Relaxed structures from a DFT study of a Si dangling bond (backed by three Si) near the interface of SiO2 on Si0.75Ge0.25(001) strained to Si

They can include metastable forms and reference structures, such as a clean host or a free molecule. Learned potentials proposed many of the starting structures, and made any amorphous part.

A reaction's end (Ge20H8O70Si113), relaxed in r2SCAN:
211
Lattice="10.8886 0 0 0 10.8886 0 0.5327 0.1803 30.2467" pbc="T T T"
O 2.817 8.204 0.114
O 8.354 2.73 0.233
Si 4.435 4.119 0.647
Si 1.67 7.098 0.568
Si 3.935 9.334 0.591
Si 1.316 1.276 0.744
Si 7.234 1.614 0.707
Si 9.489 3.761 0.846
Si 7.526 7.348 0.811
Si 9.224 9.099 0.811
Si 2.825 5.414 1.829
Si 5.593 8.185 1.903
Si 2.852 0.022 1.99
Si 8.371 5.488 2.001
Si 0.16 8.19 1.999
Si 8.283 10.868 2.049
Si 5.713 2.784 2.072
Si 0.064 2.586 2.2
Si 4.214 6.78 3.245
Si 4.24 1.404 3.326
Si 1.518 4.072 3.315
Si 7.029 4.144 3.426
Si 9.736 6.802 3.392
Si 1.507 9.549 3.373
Si 6.864 9.547 3.373
Si 9.595 1.274 3.514
Si 2.894 2.761 4.707
Ge 5.547 5.454 4.738
Si 2.899 8.164 4.671
Si 8.312 8.193 4.697
Si 8.324 2.747 4.805
Ge 0.166 5.404 4.775
Ge 0.122 10.818 4.833
Ge 5.531 10.901 4.781
Ge 1.527 1.395 6.14
Ge 1.56 6.828 6.142
Ge 6.961 6.845 6.139
Si 4.18 9.498 6.146
Ge 6.944 1.395 6.186
Si 4.209 4.078 6.154
Si 9.682 4.054 6.19
Si 9.622 9.472 6.191
Si 5.562 2.752 7.55
Si 2.891 5.44 7.549
Si 8.317 5.431 7.519
Si 11.019 8.149 7.532
Si 5.566 8.193 7.534
Si 2.856 10.872 7.524
Si 0.147 2.721 7.564
Si 8.31 10.878 7.555
Si 4.194 1.379 8.87
Si 9.655 1.366 8.921
Si 1.532 4.065 8.9
Si 6.964 4.082 8.899
Si 4.224 6.828 8.915
Si 9.665 6.789 8.883
Si 1.492 9.513 8.886
Si 6.933 9.531 8.904
Si 8.311 8.158 10.227
Si 2.897 2.735 10.277
Si 8.314 2.745 10.294
Ge 5.589 5.435 10.296
Ge 11.017 5.4 10.274
Si 2.865 8.199 10.276
Ge 5.535 10.909 10.271
Ge 11.011 10.856 10.3
Ge 1.547 1.368 11.686
Ge 6.902 1.415 11.704
Si 4.233 4.065 11.699
Si 9.669 4.062 11.709
Ge 1.526 6.791 11.676
Ge 6.991 6.828 11.703
Si 9.61 9.47 11.651
Si 4.178 9.565 11.687
Si 10.949 8.101 13.013
Si 5.569 8.234 13.002
Si 8.233 10.821 12.989
Si 11.052 2.716 13.053
Si 2.924 5.431 13.072
Si 8.349 5.429 13.103
Si 2.872 10.902 13.141
Si 5.55 2.78 13.168
Si 9.615 1.286 14.252
Si 1.431 9.428 14.32
Si 1.568 4.056 14.413
Si 4.28 6.885 14.378
Si 6.89 9.527 14.436
Si 6.989 4.134 14.51
Si 9.658 6.8 14.506
Si 4.197 1.417 14.567
Si 10.907 10.751 15.588
Si 8.386 2.649 15.705
Si 2.816 8.156 15.706
Ge 11.103 5.411 15.822
Si 8.281 8.219 15.813
Si 3.04 2.974 15.95
Ge 5.783 5.741 15.851
Ge 5.59 10.916 15.915
O 1.084 0.897 16.288
Si 10.086 3.619 16.985
Si 4.221 4.602 17.091
Si 1.826 6.573 17.129
Si 3.963 9.611 17.102
Si 9.431 9.759 17.101
Si 7.311 1.163 17.159
Si 0.821 2.008 17.439
O 2.33 2.623 17.449
Ge 6.946 7.184 17.514
O 3.04 5.605 17.658
O 8.381 10.906 17.659
H 3.03 10.537 17.802
H 9.655 3.986 18.346
O 5.031 3.982 18.362
O 1.115 7.215 18.445
O 10.007 8.971 18.423
O 6.82 2.018 18.461
Si 5.341 8.566 18.625
O 11.212 1.202 18.752
Si 6.335 3.414 19.12
O 7.56 4.485 19.167
O 9.601 6.426 19.207
Si 10.645 7.679 19.177
Si 8.019 6.039 19.398
O 5.935 9.864 19.464
O 4.76 7.539 19.779
Si 10.931 1.252 20.34
O 5.863 3.119 20.622
O 9.34 1.196 20.701
O 11.058 8.153 20.667
O 0.681 2.629 20.862
O 4.65 0.805 21.026
O 7.754 6.347 20.986
Si 5.643 10.424 20.962
O 0.713 10.799 20.97
O 3.269 2.997 21.227
Si 4.568 7.682 21.388
Si 4.72 2.362 21.47
O 1.594 4.986 21.625
Si 10.945 9.461 21.611
O 7.046 10.914 21.57
O 3.043 7.285 21.748
Si 8.604 0.277 21.828
Si 1.787 3.366 21.773
O 4.943 9.212 21.792
O 9.364 9.736 21.859
O 5.524 6.683 22.215
Si 7.025 6.13 22.425
Si 2.321 6.087 22.563
O 7.003 4.569 22.881
O 5.204 2.553 23.006
O 0.799 9.189 23.011
O 8.751 1.004 23.256
O 1.518 2.823 23.268
O 3.454 5.255 23.367
O 7.708 6.989 23.621
O 1.306 6.703 23.653
Si 6.209 3.518 23.838
H 1.992 3.199 24.017
Si 0.662 8.087 24.18
O 10.008 7.82 24.501
Si 8.082 1.206 24.705
O 7.207 2.569 24.682
O 5.35 4.386 24.903
Si 3.912 5.113 24.902
Si 8.586 7.256 24.954
O 7.175 10.785 25.07
O 2.764 4.156 25.546
O 1.382 8.622 25.505
O 4.005 6.568 25.584
O 8.782 5.845 25.745
O 9.292 1.395 25.759
O 7.939 8.384 25.941
O 5.421 8.826 25.896
Si 6.847 9.582 26.117
H 2.824 10.629 26.062
O 0.746 2.639 26.337
Si 4.532 7.678 26.641
Si 2.154 9.463 26.648
Si 1.958 3.59 26.826
Si 10.154 2.196 26.856
O 9.404 3.6 27.19
Si 8.924 5.144 27.198
O 3.257 8.441 27.286
O 6.831 10.294 27.582
O 2.964 2.696 27.708
O 5.085 4.258 27.664
O 1.448 4.87 27.664
O 5.4 6.887 27.761
O 1.095 9.971 27.761
O 5.244 1.52 27.878
O 7.489 5.18 27.901
O 10.338 1.17 28.106
O 10.015 6.042 28.056
Si 4.466 2.883 28.268
Si 5.969 5.476 28.319
Si 6.064 0.351 28.661
Si 0.515 5.557 28.783
Si 11.051 10.77 28.808
H 8.591 7.24 28.912
O 7.784 7.33 29.436
O 1.351 6.751 29.489
O 9.995 9.713 29.458
O 5.027 10.32 29.516
O 7.108 1.169 29.595
H 7.498 9.473 29.597
O 4.459 3.106 29.873
O 10.978 4.443 29.863
O 5.777 5.375 29.934
O 1.016 0.38 30.078
H 2.394 2.453 30.073
H 7.409 9.876 30.215

A reaction's end (Ge20H8O70Si113), relaxed in HSE06:
211
Lattice="10.8886 0 0 0 10.8886 0 0.5327 0.1803 30.2467" pbc="T T T"
O 2.84 8.188 0.183
O 8.345 2.692 0.29
Si 4.443 4.119 0.626
Si 1.692 7.086 0.626
Si 3.96 9.317 0.639
Si 1.323 1.331 0.771
Si 7.269 1.541 0.781
Si 7.503 7.4 0.808
Si 9.198 9.138 0.833
Si 9.456 3.757 0.883
Si 2.854 5.409 1.863
Si 2.848 0.033 1.99
Si 8.349 5.524 1.992
Si 0.14 8.193 2.005
Si 5.606 8.21 1.961
Si 5.701 2.762 2.054
Si 0.064 2.615 2.239
Si 8.306 10.862 2.154
Si 4.234 1.405 3.336
Si 1.531 4.082 3.344
Si 4.232 6.776 3.273
Si 7.017 4.144 3.405
Si 9.724 6.803 3.399
Si 6.865 9.549 3.437
Si 1.504 9.551 3.37
Si 9.631 1.281 3.568
Si 2.897 2.759 4.723
Si 2.899 8.169 4.671
Si 8.315 8.184 4.724
Si 8.324 2.763 4.803
Ge 0.166 5.415 4.783
Ge 5.554 5.441 4.753
Ge 5.521 10.916 4.807
Ge 0.147 10.811 4.864
Ge 1.557 6.84 6.147
Ge 1.539 1.397 6.163
Ge 6.944 1.413 6.192
Si 4.207 4.078 6.167
Si 9.679 4.063 6.194
Ge 6.961 6.836 6.156
Si 4.171 9.501 6.155
Si 9.623 9.472 6.205
Si 2.885 5.444 7.549
Si 8.319 5.429 7.531
Si 5.558 8.193 7.535
Si 11.016 8.152 7.543
Si 2.858 10.871 7.542
Si 0.139 2.724 7.565
Si 5.558 2.758 7.56
Si 8.306 10.884 7.553
Si 4.195 1.381 8.876
Si 9.647 1.37 8.919
Si 1.525 4.069 8.896
Si 6.961 4.083 8.903
Si 4.215 6.831 8.913
Si 9.662 6.791 8.887
Si 1.486 9.515 8.891
Si 6.928 9.534 8.897
Si 8.303 8.161 10.219
Si 2.889 2.737 10.269
Si 8.305 2.743 10.291
Ge 5.581 5.437 10.289
Ge 11.011 5.402 10.272
Si 2.855 8.199 10.273
Ge 5.534 10.908 10.27
Ge 11.002 10.859 10.295
Si 9.6 9.472 11.642
Ge 1.537 1.371 11.677
Ge 6.896 1.416 11.704
Si 4.222 4.066 11.687
Si 9.657 4.062 11.698
Ge 1.517 6.793 11.673
Ge 6.98 6.832 11.693
Si 4.165 9.568 11.676
Si 11.036 2.717 13.037
Si 10.936 8.107 13.003
Si 5.551 8.234 12.985
Si 8.229 10.819 12.982
Si 2.914 5.427 13.058
Si 8.335 5.427 13.087
Si 2.859 10.9 13.128
Si 5.532 2.78 13.155
Si 9.609 1.288 14.242
Si 1.418 9.434 14.311
Si 1.55 4.055 14.388
Si 4.261 6.886 14.357
Si 6.872 9.524 14.41
Si 6.971 4.133 14.488
Si 9.639 6.802 14.482
Si 4.177 1.416 14.551
Si 10.889 10.749 15.579
Si 8.365 2.647 15.679
Si 2.802 8.155 15.689
Ge 11.087 5.414 15.787
Ge 5.76 5.74 15.821
Si 8.25 8.209 15.782
Si 3.007 2.969 15.926
Ge 5.572 10.907 15.886
O 1.053 0.863 16.331
Si 10.067 3.622 16.943
Si 7.29 1.155 17.127
Si 4.192 4.597 17.054
Si 1.805 6.571 17.104
Si 3.956 9.604 17.085
Si 9.398 9.744 17.064
Si 0.792 2.016 17.436
O 2.3 2.627 17.421
Ge 6.92 7.173 17.48
O 3.017 5.602 17.623
O 8.36 10.899 17.618
H 3.025 10.533 17.779
O 5.007 3.967 18.311
H 9.639 4.004 18.299
O 6.782 1.999 18.423
O 1.088 7.208 18.415
O 9.981 8.952 18.374
Si 5.327 8.562 18.615
O 11.169 1.282 18.779
Si 6.301 3.396 19.079
O 7.535 4.454 19.099
Si 10.618 7.673 19.145
O 9.578 6.418 19.169
Si 8 6.006 19.331
O 5.918 9.858 19.449
O 4.747 7.542 19.767
Si 10.897 1.284 20.366
O 5.81 3.111 20.573
O 11.031 8.166 20.626
O 9.312 1.224 20.745
O 0.647 2.642 20.925
O 7.7 6.304 20.901
Si 5.619 10.427 20.941
O 0.677 10.81 20.943
O 4.618 0.801 20.988
O 3.233 2.999 21.24
Si 4.685 2.353 21.443
Si 4.561 7.687 21.376
Si 10.915 9.468 21.579
O 7.017 10.922 21.552
O 1.567 5.003 21.67
O 3.04 7.286 21.734
Si 8.572 0.267 21.835
Si 1.766 3.383 21.812
O 4.92 9.221 21.773
O 9.332 9.73 21.814
O 5.536 6.711 22.205
Si 7.017 6.088 22.355
Si 2.306 6.12 22.578
O 6.934 4.53 22.796
O 5.187 2.517 22.975
O 0.769 9.211 22.978
O 8.712 0.926 23.293
O 1.522 2.849 23.313
O 3.443 5.288 23.371
O 7.816 6.861 23.51
O 1.325 6.768 23.678
Si 6.179 3.502 23.794
H 1.966 3.267 24.054
Si 0.638 8.145 24.18
O 9.988 7.846 24.461
O 7.209 2.597 24.639
Si 8.063 1.23 24.729
O 5.324 4.36 24.867
Si 3.917 5.137 24.892
Si 8.571 7.253 24.884
O 7.098 10.883 25.178
O 1.338 8.722 25.499
O 2.749 4.228 25.569
O 4.07 6.584 25.572
O 7.671 8.353 25.639
O 9.304 1.463 25.74
O 8.78 5.895 25.768
O 5.28 8.945 26.043
Si 6.774 9.594 26.11
H 2.907 10.583 26.133
O 0.772 2.695 26.413
Si 4.49 7.677 26.689
Si 2.142 9.463 26.688
Si 10.152 2.25 26.858
Si 2.066 3.549 26.862
O 9.354 3.631 27.185
Si 8.991 5.212 27.213
O 9.725 8.533 27.201
O 3.148 8.331 27.317
O 3.174 2.604 27.558
O 5.339 4.162 27.648
H 10.238 7.815 27.578
O 6.947 10.157 27.643
O 5.39 6.854 27.772
O 1.176 10.051 27.847
O 1.685 4.733 27.884
O 5.432 1.454 27.989
O 10.242 5.968 27.965
H 9.263 8.898 27.959
O 10.331 1.209 28.092
O 7.627 5.415 28.05
Si 4.62 2.827 28.241
Si 6.041 5.472 28.323
Si 6.193 0.219 28.724
Si 0.63 5.472 28.843
Si 11.061 10.843 28.826
O 9.97 9.841 29.517
O 5.131 10.197 29.547
O 1.396 6.701 29.559
H 7.772 7.35 29.614
O 7.261 0.898 29.724
O 4.46 3.138 29.823
O 10.949 4.415 29.902
O 5.794 5.38 29.93
O 0.988 0.475 30.108
H 2.433 2.498 30.104

A reaction's end (Ge20H8O70Si113), relaxed in HSE06:
211
Lattice="10.8886 0 0 0 10.8886 0 0.5327 0.1803 30.2467" pbc="T T T"
O 2.832 8.219 0.174
O 8.318 2.732 0.264
Si 4.436 4.138 0.616
Si 1.697 7.092 0.579
Si 1.269 1.299 0.713
Si 3.93 9.352 0.663
Si 7.258 1.582 0.79
Si 9.415 3.82 0.844
Si 7.394 7.505 0.85
Si 9.152 9.184 0.864
Si 2.852 5.441 1.855
Si 2.804 0.064 1.984
Si 8.27 5.565 1.959
Si 0.114 8.198 1.967
Si 5.533 8.267 2.037
Si 5.672 2.781 2.054
Si 8.295 0.034 2.171
Si 0.037 2.647 2.171
Si 4.204 1.424 3.332
Si 1.511 4.097 3.307
Si 4.188 6.799 3.307
Si 6.987 4.172 3.399
Si 9.682 6.824 3.364
Si 1.471 9.557 3.351
Si 6.851 9.602 3.457
Si 9.63 1.34 3.56
Si 2.871 2.785 4.711
Ge 0.132 5.431 4.747
Si 2.857 8.192 4.683
Si 8.299 8.212 4.716
Ge 5.494 0.063 4.82
Si 8.303 2.8 4.799
Ge 5.53 5.462 4.76
Ge 0.126 10.836 4.846
Ge 1.513 6.853 6.139
Ge 1.521 1.414 6.154
Ge 6.924 1.448 6.192
Si 4.179 4.099 6.166
Si 9.661 4.092 6.188
Ge 6.944 6.862 6.151
Si 4.146 9.523 6.157
Si 9.603 9.501 6.198
Si 2.855 5.467 7.543
Si 8.302 5.456 7.529
Si 5.538 8.214 7.532
Si 10.99 8.176 7.539
Si 2.839 10.895 7.543
Si 8.284 10.909 7.548
Si 11.008 2.744 7.556
Si 5.537 2.787 7.562
Si 4.179 1.402 8.876
Si 9.629 1.391 8.915
Si 1.505 4.086 8.893
Si 6.944 4.108 8.903
Si 9.642 6.816 8.889
Si 4.194 6.851 8.908
Si 1.469 9.534 8.889
Si 6.909 9.555 8.895
Si 8.284 8.183 10.22
Si 2.872 2.757 10.269
Si 8.29 2.764 10.29
Ge 10.995 5.421 10.269
Ge 5.562 5.46 10.289
Si 2.84 8.219 10.272
Ge 5.517 10.928 10.27
Ge 10.983 10.878 10.293
Si 9.585 9.49 11.643
Ge 1.524 1.387 11.675
Ge 6.883 1.433 11.704
Si 4.209 4.083 11.688
Si 9.645 4.08 11.699
Ge 1.505 6.809 11.673
Ge 6.965 6.851 11.694
Si 4.153 9.584 11.678
Si 11.026 2.733 13.037
Si 10.923 8.121 13.002
Si 5.54 8.253 12.99
Si 8.215 10.835 12.984
Si 2.903 5.444 13.062
Si 8.322 5.445 13.088
Si 2.847 10.918 13.129
Si 5.522 2.797 13.157
Si 9.6 1.302 14.241
Si 1.408 9.447 14.309
Si 1.542 4.067 14.392
Si 4.256 6.899 14.361
Si 6.864 9.539 14.419
Si 6.964 4.148 14.491
Si 9.63 6.815 14.486
Si 4.169 1.431 14.553
Si 10.882 10.764 15.578
Si 8.36 2.66 15.681
Si 2.793 8.168 15.686
Ge 11.077 5.421 15.792
Ge 5.759 5.754 15.83
Si 8.247 8.225 15.792
Si 3.003 2.983 15.931
Ge 5.563 10.925 15.895
O 1.051 0.887 16.313
Si 10.061 3.629 16.955
Si 7.286 1.174 17.133
Si 4.191 4.611 17.063
Si 1.8 6.581 17.1
Si 3.944 9.614 17.085
Si 9.396 9.763 17.074
Si 0.792 2.021 17.438
O 2.297 2.638 17.427
Ge 6.924 7.184 17.496
O 3.013 5.616 17.626
O 8.355 10.917 17.626
H 3.015 10.537 17.79
O 5.008 3.99 18.326
H 9.622 4.011 18.308
O 6.791 2.03 18.428
O 1.084 7.223 18.409
O 9.977 8.97 18.387
Si 5.32 8.567 18.608
O 11.188 1.254 18.772
Si 6.302 3.42 19.092
O 7.531 4.485 19.14
Si 10.62 7.687 19.147
O 9.579 6.434 19.185
Si 8.002 6.033 19.376
O 5.906 9.864 19.444
O 4.75 7.541 19.763
Si 10.914 1.263 20.358
O 5.818 3.126 20.588
O 11.046 8.165 20.63
O 9.328 1.201 20.727
O 0.663 2.626 20.908
Si 5.626 10.419 20.943
O 4.641 0.802 21.013
O 7.747 6.324 20.965
O 0.696 10.8 20.962
O 3.248 2.978 21.269
Si 4.567 7.68 21.37
Si 4.71 2.355 21.463
O 7.035 10.893 21.542
O 1.586 4.983 21.645
Si 10.932 9.457 21.592
O 3.048 7.273 21.729
Si 8.585 0.255 21.825
Si 1.771 3.365 21.808
O 4.927 9.211 21.774
O 9.35 9.72 21.834
O 5.536 6.695 22.196
Si 7.027 6.122 22.406
Si 2.33 6.089 22.56
O 6.991 4.568 22.878
O 5.235 2.528 22.985
O 0.776 9.178 22.993
O 8.711 0.939 23.27
O 1.497 2.846 23.308
O 3.467 5.256 23.352
O 7.733 6.979 23.586
O 1.341 6.72 23.662
Si 6.216 3.501 23.83
H 1.942 3.259 24.052
Si 0.671 8.093 24.18
O 10.029 7.786 24.509
Si 8.095 1.2 24.727
O 7.223 2.561 24.674
O 5.333 4.345 24.891
Si 3.922 5.114 24.883
Si 8.597 7.226 24.929
O 7.187 10.81 25.187
O 2.746 4.207 25.544
O 4.056 6.571 25.548
O 1.384 8.661 25.494
O 9.357 1.408 25.712
O 8.753 5.812 25.713
O 7.948 8.357 25.908
O 5.434 8.836 25.972
Si 6.881 9.552 26.167
H 2.809 10.62 26.211
O 0.827 2.605 26.392
Si 4.552 7.642 26.654
Si 2.135 9.416 26.708
Si 10.202 2.188 26.837
Si 2.096 3.497 26.842
O 9.419 3.574 27.149
Si 9.042 5.152 27.164
O 3.247 8.365 27.29
O 3.231 2.574 27.513
O 5.385 4.156 27.664
O 5.436 6.803 27.723
O 6.947 10.148 27.688
O 10.322 5.959 27.788
O 1.047 9.862 27.831
O 1.699 4.648 27.884
O 5.465 1.465 28.013
O 7.693 5.316 28.027
O 10.35 1.14 28.07
Si 4.645 2.837 28.246
Si 6.118 5.462 28.331
Si 6.196 0.229 28.76
Si 0.652 5.489 28.767
Si 11.008 10.745 28.823
H 7.881 8.327 28.942
O 1.526 6.664 29.463
H 9.864 7.136 29.541
O 7.545 7.611 29.487
O 9.879 9.782 29.499
O 5.124 10.224 29.577
O 7.276 0.893 29.752
O 4.417 3.167 29.818
O 10.884 4.512 29.86
O 5.842 5.367 29.935
H 2.367 2.418 29.987
O 0.97 0.366 30.091
H 10.185 7.071 30.212
